Relaxed surfaces of InSb (F-43m)

Miller indices refer to the conventional cell with roughly a = 6.5 Å. A slab's termination, or an adsorbate's site, needn't be the most stable one. Unless it was free, the lattice is the bulk crystal's, which may come from another functional.

A (110) slab (8 In and 8 Sb atoms), relaxed in RPBE with the first 8 atoms held:
16
Lattice="4.7497 6.717 0 -4.7497 6.717 0 0 0 21.4645" pbc="T T F"
Sb -2.375 8.422 5.618
Sb 2.375 8.422 5.618
In 0 0.321 6.509
In 0 7.038 6.509
In -2.375 9.896 8.127
In 2.375 9.896 8.127
Sb 0 4.869 8.396
Sb 0 11.586 8.396
Sb -2.378 8.227 10.569
Sb 2.372 8.23 10.569
In -0.002 6.537 10.838
In -0.003 13.256 10.839
In -2.379 3.684 12.457
In 2.372 3.678 12.456
Sb -0.003 5.063 13.349
Sb -0.005 11.784 13.347
